Relaxed structures from a DFT study of cyclo[C(CH2CH3)(SiI)CHCHCHCH] adsorbed on Si-terminated CoSi2(111)

They can include metastable forms and reference structures, such as a clean host or a free molecule. Learned potentials proposed many of the starting structures, and made any amorphous part.

A slab (C7Co36H9ISi73), relaxed in rev-vdW-DF2 with the first 54 atoms held:
126
Lattice="11.3475 0 0 -5.6737 9.8272 0 0 0 30" pbc="T T F"
Si 0 2.184 6
Si 3.783 2.184 6
Si 7.565 2.184 6
Si -1.891 5.46 6
Si 1.891 5.46 6
Si 5.674 5.46 6
Si -3.782 8.735 6
Si 0 8.735 6
Si 3.783 8.735 6
Co 1.891 1.092 6.772
Co 5.674 1.092 6.772
Co 9.456 1.092 6.772
Co 0 4.368 6.772
Co 3.783 4.368 6.772
Co 7.565 4.368 6.772
Co -1.891 7.643 6.772
Co 1.891 7.643 6.772
Co 5.674 7.643 6.772
Si 0 0 7.544
Si 3.783 0 7.544
Si 7.565 0 7.544
Si -1.891 3.276 7.544
Si 1.891 3.276 7.544
Si 5.674 3.276 7.544
Si -3.783 6.552 7.544
Si 0 6.552 7.544
Si 3.783 6.552 7.544
Si 1.891 1.092 9.088
Si 5.674 1.092 9.088
Si 9.456 1.092 9.088
Si 0 4.368 9.088
Si 3.783 4.368 9.088
Si 7.565 4.368 9.088
Si -1.891 7.643 9.088
Si 1.891 7.643 9.088
Si 5.674 7.643 9.088
Co 0 0 9.861
Co 3.783 0 9.861
Co 7.565 0 9.861
Co -1.891 3.276 9.861
Co 1.891 3.276 9.861
Co 5.674 3.276 9.861
Co -3.783 6.552 9.861
Co 0 6.552 9.861
Co 3.783 6.552 9.861
Si 0 2.184 10.633
Si 3.783 2.184 10.633
Si 7.565 2.184 10.633
Si -1.891 5.46 10.633
Si 1.891 5.46 10.633
Si 5.674 5.46 10.633
Si -3.782 8.735 10.633
Si 0 8.735 10.633
Si 3.783 8.735 10.633
Si -1.868 3.258 12.188
Si 1.92 3.264 12.192
Si 5.69 3.261 12.182
Si -3.767 6.533 12.183
Si 0.037 6.538 12.195
Si 3.808 6.531 12.178
Si -5.645 9.806 12.186
Si -1.866 9.816 12.192
Si 1.913 9.806 12.188
Co 0.021 2.164 12.933
Co 3.802 2.174 12.946
Co 7.58 2.162 12.941
Co -1.862 5.45 12.936
Co -3.755 8.718 12.943
Co 0.02 8.726 12.938
Co 3.802 8.721 12.935
Co 1.924 5.448 12.961
Co 5.684 5.442 12.963
Si 1.91 1.08 13.712
Si 5.687 1.087 13.72
Si 9.47 1.08 13.697
Si 0.025 4.358 13.695
Si 7.585 4.355 13.654
Si -1.873 7.633 13.714
Si 1.907 7.638 13.704
Si 5.691 7.627 13.691
Si 3.805 4.353 13.751
Si 0.018 2.154 15.23
Si 3.799 8.734 15.234
Si 7.568 2.148 15.257
Si 3.786 2.159 15.255
Si 5.658 5.426 15.291
Si -1.855 5.472 15.251
Si 1.951 5.451 15.284
Si -3.771 8.729 15.259
Si 0.001 8.741 15.253
Co 7.63 4.335 15.884
Co 1.901 1.08 16.03
Co 5.668 1.109 16.037
Co 9.464 1.062 16.009
Co 0.036 4.369 15.991
Co -1.898 7.633 16.029
Co 1.907 7.643 15.998
Co 5.687 7.634 15.97
Co 3.781 4.279 16.131
Si -1.824 3.24 16.579
Si 1.856 3.229 16.695
Si 7.548 6.508 16.731
Si 0.008 6.562 16.659
Si -1.882 9.809 16.699
Si 1.88 9.816 16.677
Si 5.679 9.802 16.669
Si 5.766 3.297 16.778
Si 3.806 6.66 16.797
Si 3.761 4.819 18.3
C 6.502 4.096 18.445
C 7.425 5.393 18.394
H -2.865 5.131 18.58
H 7.101 3.291 18.912
H 5.34 1.576 19.287
H 3.65 2.118 19.366
C 5.319 4.465 19.41
C 6.874 6.26 19.475
I 1.782 5.03 19.847
H -3.999 7.203 19.756
C 4.587 2.036 19.945
C 5.743 5.774 20.009
C 5.044 3.391 20.479
H 4.397 1.336 20.773
H 5.171 6.246 20.81
H 5.978 3.269 21.058
H 4.292 3.785 21.183

A slab (C7Co36H9ISi73), relaxed in rev-vdW-DF2 with the first 54 atoms held:
126
Lattice="11.3475 0 0 -5.6737 9.8272 0 0 0 30" pbc="T T F"
Si 0 2.184 6
Si 3.783 2.184 6
Si 7.565 2.184 6
Si -1.891 5.46 6
Si 1.891 5.46 6
Si 5.674 5.46 6
Si -3.782 8.735 6
Si 0 8.735 6
Si 3.783 8.735 6
Co 1.891 1.092 6.772
Co 5.674 1.092 6.772
Co 9.456 1.092 6.772
Co 0 4.368 6.772
Co 3.783 4.368 6.772
Co 7.565 4.368 6.772
Co -1.891 7.643 6.772
Co 1.891 7.643 6.772
Co 5.674 7.643 6.772
Si 0 0 7.544
Si 3.783 0 7.544
Si 7.565 0 7.544
Si -1.891 3.276 7.544
Si 1.891 3.276 7.544
Si 5.674 3.276 7.544
Si -3.783 6.552 7.544
Si 0 6.552 7.544
Si 3.783 6.552 7.544
Si 1.891 1.092 9.088
Si 5.674 1.092 9.088
Si 9.456 1.092 9.088
Si 0 4.368 9.088
Si 3.783 4.368 9.088
Si 7.565 4.368 9.088
Si -1.891 7.643 9.088
Si 1.891 7.643 9.088
Si 5.674 7.643 9.088
Co 0 0 9.861
Co 3.783 0 9.861
Co 7.565 0 9.861
Co -1.891 3.276 9.861
Co 1.891 3.276 9.861
Co 5.674 3.276 9.861
Co -3.783 6.552 9.861
Co 0 6.552 9.861
Co 3.783 6.552 9.861
Si 0 2.184 10.633
Si 3.783 2.184 10.633
Si 7.565 2.184 10.633
Si -1.891 5.46 10.633
Si 1.891 5.46 10.633
Si 5.674 5.46 10.633
Si -3.782 8.735 10.633
Si 0 8.735 10.633
Si 3.783 8.735 10.633
Si -1.867 3.265 12.192
Si 1.912 3.255 12.188
Si 5.702 3.255 12.186
Si -3.754 6.54 12.192
Si 0.016 6.537 12.182
Si 3.805 6.534 12.188
Si -5.637 9.814 12.195
Si -1.867 9.807 12.178
Si 1.906 9.809 12.183
Co 0.019 2.175 12.938
Co 3.802 2.17 12.935
Co 7.592 2.167 12.943
Co 1.905 5.438 12.941
Co 5.694 5.441 12.933
Co -1.872 5.45 12.946
Co 3.812 8.726 12.936
Co -3.75 8.724 12.961
Co 0.01 8.718 12.963
Si 1.907 1.087 13.704
Si 5.691 1.076 13.691
Si 9.474 1.082 13.714
Si 0.012 4.363 13.72
Si 3.796 4.356 13.697
Si 7.583 4.356 13.712
Si 1.91 7.631 13.654
Si 5.699 7.634 13.695
Si -1.869 7.629 13.751
Si 3.798 2.183 15.234
Si 5.69 5.43 15.23
Si 0 2.19 15.253
Si 7.575 2.178 15.259
Si -1.888 5.435 15.255
Si 1.894 5.424 15.257
Si -3.722 8.728 15.284
Si -0.016 8.702 15.291
Si 3.818 8.749 15.251
Co 1.956 7.611 15.884
Co 1.906 1.092 15.998
Co 5.686 1.083 15.97
Co 9.449 1.082 16.029
Co 3.789 4.338 16.009
Co -0.006 4.386 16.037
Co 7.574 4.356 16.03
Co 5.709 7.645 15.991
Co -1.893 7.555 16.132
Si 3.849 6.516 16.579
Si 0.008 0.011 16.66
Si 1.88 3.265 16.676
Si 5.679 3.251 16.669
Si 9.465 3.258 16.699
Si 7.529 6.506 16.695
Si 1.874 9.784 16.732
Si 3.805 0.109 16.798
Si 0.092 6.573 16.778
Si -1.914 8.094 18.3
C 0.827 7.373 18.445
C 1.749 8.671 18.395
H 2.806 8.41 18.583
H 1.427 6.569 18.912
H -0.329 4.852 19.286
H -2.02 5.389 19.366
C -0.356 7.74 19.41
C 1.196 9.538 19.477
H 7.344 0.654 19.758
I -3.894 8.305 19.847
C -1.083 5.309 19.945
C 0.067 9.049 20.011
C -0.63 6.666 20.479
H -1.271 4.609 20.772
H -0.505 9.52 20.813
H 0.304 6.546 21.059
H -1.383 7.058 21.182

A slab (C7Co36H9ISi73), relaxed in rev-vdW-DF2 with the first 54 atoms held:
126
Lattice="11.3475 0 0 -5.6737 9.8272 0 0 0 30" pbc="T T F"
Si 0 2.184 6
Si 3.783 2.184 6
Si 7.565 2.184 6
Si -1.891 5.46 6
Si 1.891 5.46 6
Si 5.674 5.46 6
Si -3.782 8.735 6
Si 0 8.735 6
Si 3.783 8.735 6
Co 1.891 1.092 6.772
Co 5.674 1.092 6.772
Co 9.456 1.092 6.772
Co 0 4.368 6.772
Co 3.783 4.368 6.772
Co 7.565 4.368 6.772
Co -1.891 7.643 6.772
Co 1.891 7.643 6.772
Co 5.674 7.643 6.772
Si 0 0 7.544
Si 3.783 0 7.544
Si 7.565 0 7.544
Si -1.891 3.276 7.544
Si 1.891 3.276 7.544
Si 5.674 3.276 7.544
Si -3.783 6.552 7.544
Si 0 6.552 7.544
Si 3.783 6.552 7.544
Si 1.891 1.092 9.088
Si 5.674 1.092 9.088
Si 9.456 1.092 9.088
Si 0 4.368 9.088
Si 3.783 4.368 9.088
Si 7.565 4.368 9.088
Si -1.891 7.643 9.088
Si 1.891 7.643 9.088
Si 5.674 7.643 9.088
Co 0 0 9.861
Co 3.783 0 9.861
Co 7.565 0 9.861
Co -1.891 3.276 9.861
Co 1.891 3.276 9.861
Co 5.674 3.276 9.861
Co -3.783 6.552 9.861
Co 0 6.552 9.861
Co 3.783 6.552 9.861
Si 0 2.184 10.633
Si 3.783 2.184 10.633
Si 7.565 2.184 10.633
Si -1.891 5.46 10.633
Si 1.891 5.46 10.633
Si 5.674 5.46 10.633
Si -3.782 8.735 10.633
Si 0 8.735 10.633
Si 3.783 8.735 10.633
Si -1.849 3.272 12.193
Si 1.921 3.258 12.189
Si 5.691 3.252 12.189
Si 0.023 6.54 12.188
Si 3.813 6.542 12.184
Si -3.754 6.556 12.184
Si -5.636 9.812 12.196
Si -1.876 9.809 12.184
Si 1.91 9.811 12.185
Co 0.037 2.171 12.946
Co 7.602 2.172 12.92
Co 5.695 5.444 12.93
Co -1.867 5.46 12.945
Co 1.921 5.452 12.923
Co 0.014 8.717 12.939
Co 3.798 8.726 12.928
Co 3.792 2.16 12.969
Co -3.757 8.731 12.99
Si 5.697 1.08 13.668
Si 9.484 1.081 13.705
Si 0.021 4.364 13.698
Si 3.799 4.354 13.704
Si 7.584 4.362 13.681
Si -1.874 7.641 13.749
Si 1.906 7.633 13.705
Si 5.689 7.634 13.694
Si 1.906 1.077 13.781
Si 7.608 2.192 15.221
Si 5.665 5.441 15.229
Si 1.921 5.471 15.211
Si 0.038 8.721 15.245
Si 3.783 8.72 15.228
Si 0.032 2.176 15.26
Si 3.781 2.151 15.295
Si -1.883 5.481 15.264
Si -3.727 8.74 15.326
Co 5.73 1.093 15.94
Co 9.481 1.092 16.021
Co 0.012 4.368 15.994
Co 3.791 4.355 16.018
Co 7.577 4.378 15.973
Co 1.907 7.637 16.024
Co 5.687 7.628 15.981
Co -1.811 7.646 16.133
Co 1.871 1.107 16.207
Si 1.886 3.346 16.643
Si 5.705 3.273 16.632
Si 5.628 9.778 16.639
Si 3.895 0.023 16.734
Si 7.59 0.003 16.677
Si -1.891 3.285 16.658
Si 0.076 6.517 16.708
Si 3.793 6.552 16.68
Si 7.482 6.509 16.77
Si -2.226 7.362 18.312
C 2.171 1.141 18.356
C 3.489 0.369 18.569
H 2.232 2.18 18.727
H 4.279 0.986 19.019
C 1.159 0.352 19.095
H 0.127 0.691 19.231
C -2.507 8.944 19.429
C -3.993 9.063 19.657
I -1.784 5.391 19.831
H 0.125 7.953 19.961
H 0.192 9.727 19.964
H -4.555 8.328 20.237
C -0.176 8.853 20.522
C -1.689 8.907 20.736
H -2.013 8.046 21.343
H -1.954 9.814 21.31
H 0.351 8.828 21.486

A slab (C7Co36H9ISi73), relaxed in rev-vdW-DF2 with the first 54 atoms held:
126
Lattice="11.3475 0 0 -5.6737 9.8272 0 0 0 30" pbc="T T F"
Si 0 2.184 6
Si 3.783 2.184 6
Si 7.565 2.184 6
Si -1.891 5.46 6
Si 1.891 5.46 6
Si 5.674 5.46 6
Si -3.782 8.735 6
Si 0 8.735 6
Si 3.783 8.735 6
Co 1.891 1.092 6.772
Co 5.674 1.092 6.772
Co 9.456 1.092 6.772
Co 0 4.368 6.772
Co 3.783 4.368 6.772
Co 7.565 4.368 6.772
Co -1.891 7.643 6.772
Co 1.891 7.643 6.772
Co 5.674 7.643 6.772
Si 0 0 7.544
Si 3.783 0 7.544
Si 7.565 0 7.544
Si -1.891 3.276 7.544
Si 1.891 3.276 7.544
Si 5.674 3.276 7.544
Si -3.783 6.552 7.544
Si 0 6.552 7.544
Si 3.783 6.552 7.544
Si 1.891 1.092 9.088
Si 5.674 1.092 9.088
Si 9.456 1.092 9.088
Si 0 4.368 9.088
Si 3.783 4.368 9.088
Si 7.565 4.368 9.088
Si -1.891 7.643 9.088
Si 1.891 7.643 9.088
Si 5.674 7.643 9.088
Co 0 0 9.861
Co 3.783 0 9.861
Co 7.565 0 9.861
Co -1.891 3.276 9.861
Co 1.891 3.276 9.861
Co 5.674 3.276 9.861
Co -3.783 6.552 9.861
Co 0 6.552 9.861
Co 3.783 6.552 9.861
Si 0 2.184 10.633
Si 3.783 2.184 10.633
Si 7.565 2.184 10.633
Si -1.891 5.46 10.633
Si 1.891 5.46 10.633
Si 5.674 5.46 10.633
Si -3.782 8.735 10.633
Si 0 8.735 10.633
Si 3.783 8.735 10.633
Si 3.81 0.009 12.183
Si -1.873 3.268 12.183
Si 1.926 3.263 12.189
Si 5.688 3.263 12.186
Si 0.04 6.54 12.199
Si 3.803 6.539 12.187
Si 7.568 6.528 12.191
Si -5.643 9.816 12.181
Si 1.91 9.817 12.187
Co 0.019 2.179 12.922
Co 7.582 2.175 12.921
Co -1.871 5.452 12.923
Co -3.753 8.72 12.93
Co 0.02 8.732 12.95
Co 3.808 8.727 12.922
Co 3.808 2.193 12.99
Co 1.938 5.434 12.967
Co 5.662 5.435 12.97
Si 1.904 1.083 13.688
Si 5.697 1.088 13.734
Si 9.469 1.085 13.693
Si 0.016 4.361 13.698
Si 7.577 4.361 13.697
Si -1.873 7.635 13.702
Si 1.908 7.638 13.704
Si 5.691 7.636 13.701
Si 3.796 4.347 13.822
Si -0.019 2.164 15.213
Si 7.623 2.182 15.208
Si -1.881 5.466 15.23
Si -3.789 8.729 15.229
Si 3.812 8.744 15.213
Si 3.813 2.15 15.307
Si 1.93 5.443 15.269
Si 5.658 5.45 15.274
Si 0.007 8.771 15.275
Co 1.886 1.088 15.974
Co 9.464 1.091 16.016
Co 0.014 4.364 15.999
Co 7.569 4.365 15.998
Co 1.897 7.63 16.001
Co 5.699 7.633 16.017
Co -1.88 7.66 16.003
Co 5.77 1.141 16.105
Co 3.773 4.33 16.304
Si 0.005 0.001 16.678
Si 1.802 3.228 16.675
Si -1.879 3.29 16.679
Si 5.761 3.308 16.7
Si -3.75 6.547 16.667
Si -0.009 6.548 16.654
Si 3.796 6.663 16.662
Si 1.96 9.79 16.68
Si -1.989 9.783 16.809
Si 5.242 0.999 18.25
C 4.493 3.861 18.35
C 2.995 4.115 18.313
H 2.637 5.138 18.493
H 5.054 4.729 18.728
C 2.379 3.101 19.212
C 4.69 2.597 19.262
H 1.311 3.083 19.435
H 7.185 4.066 19.358
H 7.555 2.337 19.506
C 3.31 2.276 19.734
I 0.464 9.186 19.935
C 7.1 3.196 20.026
H 3.111 1.452 20.422
C 5.656 2.914 20.428
H 7.71 3.4 20.918
H 5.237 3.784 20.965
H 5.623 2.068 21.134

A slab (C7Co36H9ISi73), relaxed in rev-vdW-DF2 with the first 54 atoms held:
126
Lattice="11.3475 0 0 -5.6737 9.8272 0 0 0 30" pbc="T T F"
Si 0 2.184 6
Si 3.783 2.184 6
Si 7.565 2.184 6
Si -1.891 5.46 6
Si 1.891 5.46 6
Si 5.674 5.46 6
Si -3.782 8.735 6
Si 0 8.735 6
Si 3.783 8.735 6
Co 1.891 1.092 6.772
Co 5.674 1.092 6.772
Co 9.456 1.092 6.772
Co 0 4.368 6.772
Co 3.783 4.368 6.772
Co 7.565 4.368 6.772
Co -1.891 7.643 6.772
Co 1.891 7.643 6.772
Co 5.674 7.643 6.772
Si 0 0 7.544
Si 3.783 0 7.544
Si 7.565 0 7.544
Si -1.891 3.276 7.544
Si 1.891 3.276 7.544
Si 5.674 3.276 7.544
Si -3.783 6.552 7.544
Si 0 6.552 7.544
Si 3.783 6.552 7.544
Si 1.891 1.092 9.088
Si 5.674 1.092 9.088
Si 9.456 1.092 9.088
Si 0 4.368 9.088
Si 3.783 4.368 9.088
Si 7.565 4.368 9.088
Si -1.891 7.643 9.088
Si 1.891 7.643 9.088
Si 5.674 7.643 9.088
Co 0 0 9.861
Co 3.783 0 9.861
Co 7.565 0 9.861
Co -1.891 3.276 9.861
Co 1.891 3.276 9.861
Co 5.674 3.276 9.861
Co -3.783 6.552 9.861
Co 0 6.552 9.861
Co 3.783 6.552 9.861
Si 0 2.184 10.633
Si 3.783 2.184 10.633
Si 7.565 2.184 10.633
Si -1.891 5.46 10.633
Si 1.891 5.46 10.633
Si 5.674 5.46 10.633
Si -3.782 8.735 10.633
Si 0 8.735 10.633
Si 3.783 8.735 10.633
Si 7.596 0.032 12.183
Si -1.879 3.263 12.185
Si 1.911 3.253 12.187
Si 5.709 3.275 12.183
Si -3.751 6.534 12.191
Si 0.026 6.51 12.19
Si 3.825 6.542 12.197
Si -5.662 9.824 12.189
Si -1.854 9.819 12.177
Co 0.006 2.172 12.941
Co 3.806 2.174 12.933
Co 1.934 5.426 12.924
Co -3.755 8.742 12.903
Co 0.036 8.71 12.906
Co 3.794 8.744 12.948
Co 7.583 2.217 13.027
Co -1.878 5.434 12.973
Co 5.718 5.45 12.97
Si 1.901 1.1 13.695
Si 5.692 1.075 13.66
Si 3.824 4.346 13.718
Si 0.023 4.352 13.704
Si -1.878 7.635 13.67
Si 1.915 7.615 13.665
Si 5.691 7.649 13.681
Si 9.462 1.098 13.754
Si 7.587 4.38 13.831
Si 3.799 2.149 15.243
Si 1.956 5.386 15.229
Si 0.015 8.672 15.184
Si -3.764 8.79 15.174
Si 0.008 2.168 15.256
Si -1.865 5.43 15.298
Si 5.702 5.452 15.287
Si 3.763 8.774 15.267
Si 7.591 2.266 15.37
Co 5.693 1.017 15.915
Co 1.894 1.096 16.016
Co 0.045 4.344 16.002
Co 3.873 4.304 16.04
Co 1.913 7.555 15.951
Co -1.861 7.658 15.967
Co 5.653 7.678 15.97
Co 9.465 1.127 16.127
Co 7.581 4.526 16.286
Si -3.782 6.77 16.548
Si 0.015 6.535 16.637
Si 3.798 6.517 16.645
Si -1.886 9.821 16.64
Si 1.935 3.274 16.694
Si 1.779 9.65 16.684
Si -5.644 9.823 16.675
Si 5.713 3.1 16.816
Si -1.765 3.282 16.852
Si 8.643 0.989 18.236
C 6.821 4.606 18.387
C 8.197 4.835 18.409
H 6.065 5.394 18.452
H -2.68 5.813 18.541
C 6.482 3.164 18.616
C 8.944 3.577 18.685
C 7.854 2.539 19.093
H 5.688 3.005 19.361
H -1.581 3.657 19.413
I 4.387 9.575 19.915
C 7.77 2.413 20.631
H 7.059 0.354 20.748
H 5.756 1.558 20.817
H 8.775 2.196 21.027
H 7.488 3.407 21.029
C 6.791 1.351 21.128
H 6.802 1.302 22.226
